Relaxed structures from a DFT study of AlMe2Cl adsorbed on bare Ge(100), with buckled dimers (p(2×2))

They can include metastable forms and reference structures, such as a clean host or a free molecule. Learned potentials proposed many of the starting structures, and made any amorphous part.

A slab (AlC2ClGe56H22), relaxed in r2SCAN+rVV10 with the first 32 atoms held:
82
Lattice="11.3135 0 0 0 11.3135 0 0 0 31" pbc="T T F"
H 3.683 0.842 5.007
H 9.322 0.855 5
H 4.815 1.974 5.007
H 10.459 1.992 5
H 0.855 3.665 5
H 6.498 3.683 5.007
H 1.992 4.802 5
H 7.63 4.815 5.007
H 3.665 6.511 5
H 9.34 6.498 5.007
H 4.802 7.649 5
H 10.472 7.63 5.007
H 0.842 9.34 5.007
H 6.511 9.322 5
H 1.974 10.472 5.007
H 7.649 10.459 5
Ge 2.828 0 5.938
Ge 8.485 0 5.938
Ge 0 2.828 5.938
Ge 5.657 2.828 5.938
Ge 2.828 5.657 5.938
Ge 8.485 5.657 5.938
Ge 0 8.485 5.938
Ge 5.657 8.485 5.938
Ge 1.414 1.414 7.353
Ge 7.071 1.414 7.353
Ge 4.243 4.243 7.353
Ge 9.899 4.243 7.353
Ge 1.414 7.071 7.353
Ge 7.071 7.071 7.353
Ge 4.243 9.899 7.353
Ge 9.899 9.899 7.353
Ge 11.298 0.029 8.752
Ge 8.528 2.79 8.766
Ge 2.785 2.862 8.761
Ge 0.007 5.647 8.761
Ge 5.662 5.657 8.765
Ge 2.875 8.442 8.758
Ge 8.434 8.527 8.756
Ge 5.664 11.299 8.761
Ge 4.218 1.422 10.088
Ge 7.107 4.223 10.109
Ge 9.849 7.076 10.074
Ge 1.427 9.895 10.051
Ge 9.923 1.407 10.273
Ge 1.392 4.251 10.256
Ge 4.276 7.049 10.253
Ge 7.05 9.921 10.263
Ge 11.294 8.507 11.388
Ge 5.652 2.813 11.469
Ge 8.517 5.629 11.518
Ge 2.828 11.281 11.477
Ge 8.488 0.002 11.716
Ge 11.311 2.845 11.747
Ge 2.85 5.636 11.686
Ge 5.691 8.453 11.725
Ge 1.376 7.2 12.876
Ge 4.238 4.092 13.049
Ge 9.853 9.719 13.029
Ge 1.595 1.466 13.059
Ge 7.123 1.576 13.067
Ge 9.786 4.247 13.125
Ge 7.267 7.106 13.092
Ge 4.159 9.879 13.059
Ge 0.628 10.682 13.812
Ge 4.986 0.723 13.874
Ge 6.374 4.973 13.86
Ge 10.745 6.332 14.083
Ge 2.297 8.924 14.388
Ge 3.282 2.414 14.684
Ge 8.057 3.272 14.695
Ge 8.95 8.073 14.726
H 3.955 5.929 15.385
Cl 0.563 6.005 16.196
C 3.951 6.427 16.36
H 4.859 7.036 16.426
Al 2.34 7.533 16.54
H 4.009 5.649 17.126
H 0.814 9.001 17.986
C 1.789 8.526 18.123
H 2.506 9.316 18.364
H 1.713 7.875 18.998

A slab (AlC2ClGe56H22), relaxed in r2SCAN+rVV10 with the first 32 atoms held:
82
Lattice="11.3135 0 0 0 11.3135 0 0 0 31" pbc="T T F"
H 3.683 0.842 5.007
H 9.322 0.855 5
H 4.815 1.974 5.007
H 10.459 1.992 5
H 0.855 3.665 5
H 6.498 3.683 5.007
H 1.992 4.802 5
H 7.63 4.815 5.007
H 3.665 6.511 5
H 9.34 6.498 5.007
H 4.802 7.649 5
H 10.472 7.63 5.007
H 0.842 9.34 5.007
H 6.511 9.322 5
H 1.974 10.472 5.007
H 7.649 10.459 5
Ge 2.828 0 5.938
Ge 8.485 0 5.938
Ge 0 2.828 5.938
Ge 5.657 2.828 5.938
Ge 2.828 5.657 5.938
Ge 8.485 5.657 5.938
Ge 0 8.485 5.938
Ge 5.657 8.485 5.938
Ge 1.414 1.414 7.353
Ge 7.071 1.414 7.353
Ge 4.243 4.243 7.353
Ge 9.899 4.243 7.353
Ge 1.414 7.071 7.353
Ge 7.071 7.071 7.353
Ge 4.243 9.899 7.353
Ge 9.899 9.899 7.353
Ge 5.657 0.005 8.765
Ge 11.299 0.007 8.761
Ge 8.527 2.777 8.756
Ge 2.79 2.872 8.765
Ge 0.03 5.641 8.752
Ge 5.648 5.663 8.761
Ge 2.862 8.442 8.761
Ge 8.442 8.531 8.758
Ge 4.223 1.45 10.109
Ge 7.076 4.192 10.074
Ge 9.895 7.083 10.051
Ge 1.421 9.874 10.088
Ge 9.921 1.394 10.263
Ge 1.407 4.266 10.273
Ge 4.252 7.049 10.256
Ge 7.049 9.934 10.253
Ge 8.508 5.636 11.388
Ge 5.63 2.86 11.518
Ge 11.281 8.484 11.478
Ge 2.813 11.309 11.468
Ge 8.453 0.035 11.726
Ge 0.002 2.831 11.717
Ge 2.845 5.654 11.746
Ge 5.637 8.508 11.686
Ge 7.201 7.034 12.874
Ge 9.719 4.197 13.03
Ge 4.092 9.897 13.047
Ge 1.577 1.467 13.067
Ge 7.107 1.611 13.093
Ge 4.247 4.128 13.125
Ge 1.467 7.252 13.059
Ge 9.879 9.816 13.059
Ge 10.684 6.285 13.813
Ge 4.974 0.717 13.861
Ge 0.724 10.643 13.873
Ge 6.331 5.09 14.08
Ge 8.925 7.953 14.388
Ge 3.273 2.401 14.696
Ge 8.073 3.295 14.728
Ge 2.416 8.94 14.683
H 5.945 9.629 15.356
Cl 5.995 6.23 16.188
C 6.429 9.622 16.338
H 7.043 10.525 16.413
Al 7.523 8.005 16.534
H 5.64 9.684 17.093
H 8.973 6.486 18.007
C 8.497 7.461 18.131
H 9.283 8.18 18.38
H 7.832 7.391 18.997

A slab (AlC2ClGe56H22), relaxed in r2SCAN+rVV10 with the first 32 atoms held:
82
Lattice="11.3135 0 0 0 11.3135 0 0 0 31" pbc="T T F"
H 3.683 0.842 5.007
H 9.322 0.855 5
H 4.815 1.974 5.007
H 10.459 1.992 5
H 0.855 3.665 5
H 6.498 3.683 5.007
H 1.992 4.802 5
H 7.63 4.815 5.007
H 3.665 6.511 5
H 9.34 6.498 5.007
H 4.802 7.649 5
H 10.472 7.63 5.007
H 0.842 9.34 5.007
H 6.511 9.322 5
H 1.974 10.472 5.007
H 7.649 10.459 5
Ge 2.828 0 5.938
Ge 8.485 0 5.938
Ge 0 2.828 5.938
Ge 5.657 2.828 5.938
Ge 2.828 5.657 5.938
Ge 8.485 5.657 5.938
Ge 0 8.485 5.938
Ge 5.657 8.485 5.938
Ge 1.414 1.414 7.353
Ge 7.071 1.414 7.353
Ge 4.243 4.243 7.353
Ge 9.899 4.243 7.353
Ge 1.414 7.071 7.353
Ge 7.071 7.071 7.353
Ge 4.243 9.899 7.353
Ge 9.899 9.899 7.353
Ge 11.308 0.005 8.764
Ge 8.523 2.791 8.762
Ge 2.786 2.871 8.757
Ge 0.01 5.649 8.756
Ge 5.646 5.668 8.764
Ge 2.874 8.44 8.764
Ge 8.443 8.527 8.758
Ge 5.664 11.302 8.755
Ge 4.221 1.43 10.074
Ge 7.088 4.225 10.091
Ge 9.881 7.091 10.076
Ge 1.439 9.873 10.092
Ge 9.917 1.396 10.256
Ge 1.397 4.268 10.253
Ge 4.262 7.051 10.273
Ge 7.045 9.915 10.254
Ge 2.828 0.008 11.475
Ge 5.622 2.841 11.454
Ge 8.47 5.689 11.459
Ge 11.305 8.484 11.476
Ge 0.01 2.826 11.704
Ge 2.821 5.652 11.727
Ge 5.66 8.491 11.728
Ge 8.486 11.302 11.703
Ge 7.043 1.515 13.006
Ge 4.202 4.074 13.044
Ge 9.799 4.269 13.009
Ge 7.236 7.11 13.05
Ge 1.564 1.453 13.067
Ge 1.445 7.227 13.07
Ge 9.86 9.749 13.067
Ge 4.085 9.867 13.069
Ge 0.69 10.623 13.84
Ge 4.914 0.698 13.875
Ge 10.614 6.398 13.877
Ge 6.236 5.073 13.994
Ge 7.997 3.315 14.384
Ge 3.246 2.419 14.692
Ge 8.895 8.069 14.694
Ge 2.381 8.932 14.677
Cl 5.922 5.356 16.346
Al 7.57 3.723 16.859
H 5.756 1.916 17.002
H 9.342 5.57 17.043
C 6.59 2.227 17.638
C 9.043 4.719 17.662
H 7.237 1.356 17.776
H 9.925 4.085 17.796
H 6.169 2.478 18.616
H 8.776 5.118 18.645

A slab (AlC2ClGe56H22), relaxed in r2SCAN+rVV10 with the first 32 atoms held:
82
Lattice="11.3135 0 0 0 11.3135 0 0 0 31" pbc="T T F"
H 3.683 0.842 5.007
H 9.322 0.855 5
H 4.815 1.974 5.007
H 10.459 1.992 5
H 0.855 3.665 5
H 6.498 3.683 5.007
H 1.992 4.802 5
H 7.63 4.815 5.007
H 3.665 6.511 5
H 9.34 6.498 5.007
H 4.802 7.649 5
H 10.472 7.63 5.007
H 0.842 9.34 5.007
H 6.511 9.322 5
H 1.974 10.472 5.007
H 7.649 10.459 5
Ge 2.828 0 5.938
Ge 8.485 0 5.938
Ge 0 2.828 5.938
Ge 5.657 2.828 5.938
Ge 2.828 5.657 5.938
Ge 8.485 5.657 5.938
Ge 0 8.485 5.938
Ge 5.657 8.485 5.938
Ge 1.414 1.414 7.353
Ge 7.071 1.414 7.353
Ge 4.243 4.243 7.353
Ge 9.899 4.243 7.353
Ge 1.414 7.071 7.353
Ge 7.071 7.071 7.353
Ge 4.243 9.899 7.353
Ge 9.899 9.899 7.353
Ge 8.533 2.78 8.755
Ge 2.793 2.871 8.761
Ge 0.008 5.644 8.758
Ge 5.632 5.677 8.754
Ge 2.867 8.446 8.762
Ge 8.441 8.528 8.759
Ge 0 11.311 8.768
Ge 5.67 11.307 8.761
Ge 7.08 4.227 10.048
Ge 4.214 1.42 10.089
Ge 9.896 7.108 10.075
Ge 1.441 9.867 10.108
Ge 9.92 1.389 10.26
Ge 1.402 4.268 10.257
Ge 4.254 7.057 10.269
Ge 7.046 9.917 10.263
Ge 5.67 2.836 11.444
Ge 8.467 5.665 11.409
Ge 2.814 0.024 11.488
Ge 11.292 8.488 11.493
Ge 0.045 2.796 11.7
Ge 2.801 5.688 11.735
Ge 5.625 8.511 11.731
Ge 8.524 11.264 11.717
Ge 9.829 4.288 12.928
Ge 7.032 1.456 12.997
Ge 4.175 4.068 13.034
Ge 7.251 7.142 13.025
Ge 1.524 1.358 13.062
Ge 1.451 7.271 13.111
Ge 4.026 9.848 13.1
Ge 9.956 9.768 13.07
Ge 6.235 5.085 13.837
Ge 4.875 0.679 13.852
Ge 10.624 6.394 13.875
Ge 7.994 3.335 14.261
Ge 0.513 10.797 14.291
Ge 3.214 2.39 14.638
Ge 8.918 8.085 14.656
Ge 2.326 8.98 14.766
H 10.219 0.951 15.537
C 11.022 0.306 15.92
H 0.438 0.91 16.46
Al 8.973 3.006 16.492
H 10.584 10.873 16.583
Cl 10.646 4.28 16.765
H 7.806 1.035 17.603
C 8.332 1.923 17.959
H 9.156 1.603 18.601
H 7.632 2.494 18.576

A slab (AlC2ClGe56H22), relaxed in r2SCAN+rVV10 with the first 32 atoms held:
82
Lattice="11.3135 0 0 0 11.3135 0 0 0 31" pbc="T T F"
H 3.683 0.842 5.007
H 9.322 0.855 5
H 4.815 1.974 5.007
H 10.459 1.992 5
H 0.855 3.665 5
H 6.498 3.683 5.007
H 1.992 4.802 5
H 7.63 4.815 5.007
H 3.665 6.511 5
H 9.34 6.498 5.007
H 4.802 7.649 5
H 10.472 7.63 5.007
H 0.842 9.34 5.007
H 6.511 9.322 5
H 1.974 10.472 5.007
H 7.649 10.459 5
Ge 2.828 0 5.938
Ge 8.485 0 5.938
Ge 0 2.828 5.938
Ge 5.657 2.828 5.938
Ge 2.828 5.657 5.938
Ge 8.485 5.657 5.938
Ge 0 8.485 5.938
Ge 5.657 8.485 5.938
Ge 1.414 1.414 7.353
Ge 7.071 1.414 7.353
Ge 4.243 4.243 7.353
Ge 9.899 4.243 7.353
Ge 1.414 7.071 7.353
Ge 7.071 7.071 7.353
Ge 4.243 9.899 7.353
Ge 9.899 9.899 7.353
Ge 11.298 0.015 8.76
Ge 8.529 2.785 8.763
Ge 2.787 2.869 8.759
Ge 0.007 5.644 8.758
Ge 5.652 5.662 8.766
Ge 2.865 8.448 8.755
Ge 8.445 8.524 8.761
Ge 5.673 11.305 8.757
Ge 4.229 1.432 10.074
Ge 7.098 4.22 10.096
Ge 9.881 7.087 10.082
Ge 1.431 9.884 10.075
Ge 9.916 1.399 10.273
Ge 1.382 4.253 10.258
Ge 4.256 7.055 10.254
Ge 7.062 9.927 10.261
Ge 2.805 0.035 11.437
Ge 11.283 8.513 11.442
Ge 5.644 2.833 11.475
Ge 8.487 5.665 11.486
Ge 0.006 2.824 11.738
Ge 2.823 5.652 11.701
Ge 5.659 8.486 11.702
Ge 8.493 11.307 11.738
Ge 1.549 1.387 13.034
Ge 1.352 7.166 12.999
Ge 9.927 9.763 13.047
Ge 4.138 9.95 12.997
Ge 7.106 1.574 13.065
Ge 4.193 4.099 13.069
Ge 9.735 4.194 13.084
Ge 7.211 7.116 13.071
Ge 4.948 0.769 13.848
Ge 6.335 4.973 13.838
Ge 10.539 6.352 13.868
Ge 2.227 9.076 14.283
Ge 0.471 10.859 14.256
Ge 3.205 2.394 14.65
Ge 8.016 3.282 14.682
Ge 8.91 8.103 14.657
H 3.52 7.751 16.043
C 2.769 8.539 16.099
Al 11.298 0.225 16.555
H 1.901 8.171 16.646
H 3.19 9.398 16.623
Cl 11.009 2.305 16.799
H 10.834 9.4 17.863
C 11.195 10.399 18.119
H 0.874 10.281 18.564
H 10.542 10.819 18.886

A slab (AlC2ClGe56H22), relaxed in r2SCAN+rVV10 with the first 32 atoms held:
82
Lattice="11.3135 0 0 0 11.3135 0 0 0 31" pbc="T T F"
H 3.683 0.842 5.007
H 9.322 0.855 5
H 4.815 1.974 5.007
H 10.459 1.992 5
H 0.855 3.665 5
H 6.498 3.683 5.007
H 1.992 4.802 5
H 7.63 4.815 5.007
H 3.665 6.511 5
H 9.34 6.498 5.007
H 4.802 7.649 5
H 10.472 7.63 5.007
H 0.842 9.34 5.007
H 6.511 9.322 5
H 1.974 10.472 5.007
H 7.649 10.459 5
Ge 2.828 0 5.938
Ge 8.485 0 5.938
Ge 0 2.828 5.938
Ge 5.657 2.828 5.938
Ge 2.828 5.657 5.938
Ge 8.485 5.657 5.938
Ge 0 8.485 5.938
Ge 5.657 8.485 5.938
Ge 1.414 1.414 7.353
Ge 7.071 1.414 7.353
Ge 4.243 4.243 7.353
Ge 9.899 4.243 7.353
Ge 1.414 7.071 7.353
Ge 7.071 7.071 7.353
Ge 4.243 9.899 7.353
Ge 9.899 9.899 7.353
Ge 2.882 8.446 8.748
Ge 5.648 0.001 8.768
Ge 11.3 0.018 8.758
Ge 8.527 2.801 8.765
Ge 2.788 2.863 8.764
Ge 0.014 5.619 8.756
Ge 5.657 5.666 8.767
Ge 8.439 8.526 8.756
Ge 9.884 7.073 10.048
Ge 4.203 1.435 10.118
Ge 7.103 4.239 10.113
Ge 1.467 9.902 10.052
Ge 7.044 9.927 10.249
Ge 9.914 1.412 10.262
Ge 1.383 4.227 10.276
Ge 4.264 7.052 10.258
Ge 0.025 8.475 11.345
Ge 2.759 0.047 11.508
Ge 5.66 2.838 11.484
Ge 8.483 5.718 11.51
Ge 8.477 0.004 11.691
Ge 2.837 5.634 11.694
Ge 5.639 8.51 11.718
Ge 0.004 2.793 11.777
Ge 10.021 9.807 12.851
Ge 1.385 7.175 12.955
Ge 4.103 9.939 13.034
Ge 7.098 1.562 13.066
Ge 4.192 4.083 13.076
Ge 9.716 4.191 13.076
Ge 7.17 7.134 13.115
Ge 1.472 1.33 13.177
Ge 10.607 6.315 13.831
Ge 4.937 0.751 13.866
Ge 6.327 4.958 13.882
Ge 2.19 9.056 14.323
Ge 9.041 8.143 14.438
Ge 0.354 10.77 14.426
Ge 3.218 2.389 14.687
Ge 8.021 3.264 14.688
H 7.918 0.088 15.598
H 3.646 7.689 15.896
C 2.842 8.407 16.057
Al 9.956 9.961 16.171
C 8.441 11.136 16.522
H 2.024 7.938 16.602
H 3.216 9.25 16.638
H 8.752 0.753 17.006
H 7.727 10.634 17.181
Cl 10.886 8.935 17.791

A slab (AlC2ClGe56H22), relaxed in r2SCAN+rVV10 with the first 32 atoms held:
82
Lattice="11.3135 0 0 0 11.3135 0 0 0 31" pbc="T T F"
H 3.683 0.842 5.007
H 9.322 0.855 5
H 4.815 1.974 5.007
H 10.459 1.992 5
H 0.855 3.665 5
H 6.498 3.683 5.007
H 1.992 4.802 5
H 7.63 4.815 5.007
H 3.665 6.511 5
H 9.34 6.498 5.007
H 4.802 7.649 5
H 10.472 7.63 5.007
H 0.842 9.34 5.007
H 6.511 9.322 5
H 1.974 10.472 5.007
H 7.649 10.459 5
Ge 2.828 0 5.938
Ge 8.485 0 5.938
Ge 0 2.828 5.938
Ge 5.657 2.828 5.938
Ge 2.828 5.657 5.938
Ge 8.485 5.657 5.938
Ge 0 8.485 5.938
Ge 5.657 8.485 5.938
Ge 1.414 1.414 7.353
Ge 7.071 1.414 7.353
Ge 4.243 4.243 7.353
Ge 9.899 4.243 7.353
Ge 1.414 7.071 7.353
Ge 7.071 7.071 7.353
Ge 4.243 9.899 7.353
Ge 9.899 9.899 7.353
Ge 11.303 0.014 8.757
Ge 8.524 2.789 8.761
Ge 2.783 2.874 8.761
Ge 0.015 5.642 8.761
Ge 5.644 5.667 8.757
Ge 2.87 8.444 8.762
Ge 8.449 8.521 8.757
Ge 5.661 11.309 8.762
Ge 4.218 1.442 10.088
Ge 7.09 4.234 10.078
Ge 9.883 7.085 10.079
Ge 1.432 9.887 10.077
Ge 7.053 9.913 10.249
Ge 9.93 1.406 10.261
Ge 1.397 4.259 10.275
Ge 4.255 7.04 10.264
Ge 0.052 8.441 11.441
Ge 5.669 2.832 11.465
Ge 8.517 5.623 11.451
Ge 2.833 11.305 11.47
Ge 8.482 0.004 11.693
Ge 11.307 2.836 11.743
Ge 2.826 5.657 11.742
Ge 5.649 8.489 11.706
Ge 7.104 1.566 13.038
Ge 7.16 7.011 12.998
Ge 9.928 9.767 12.978
Ge 1.575 1.442 13.069
Ge 4.2 4.061 13.076
Ge 9.761 4.266 13.06
Ge 1.404 7.208 13.061
Ge 4.092 9.865 13.053
Ge 0.747 10.597 13.841
Ge 4.994 0.663 13.875
Ge 6.357 4.872 13.864
Ge 10.87 6.113 14.262
Ge 9.042 7.842 14.341
Ge 3.274 2.362 14.704
Ge 8.093 3.23 14.654
Ge 2.409 8.889 14.654
Al 8.663 9.601 15.959
H 0.812 4.891 16.097
C 0.029 5.651 16.116
Cl 6.667 10.354 16.098
H 10.472 5.253 16.637
H 0.401 6.534 16.637
H 10.007 0.254 16.825
H 10.996 10.098 16.921
C 9.988 10.498 17.056
H 9.731 10.408 18.116
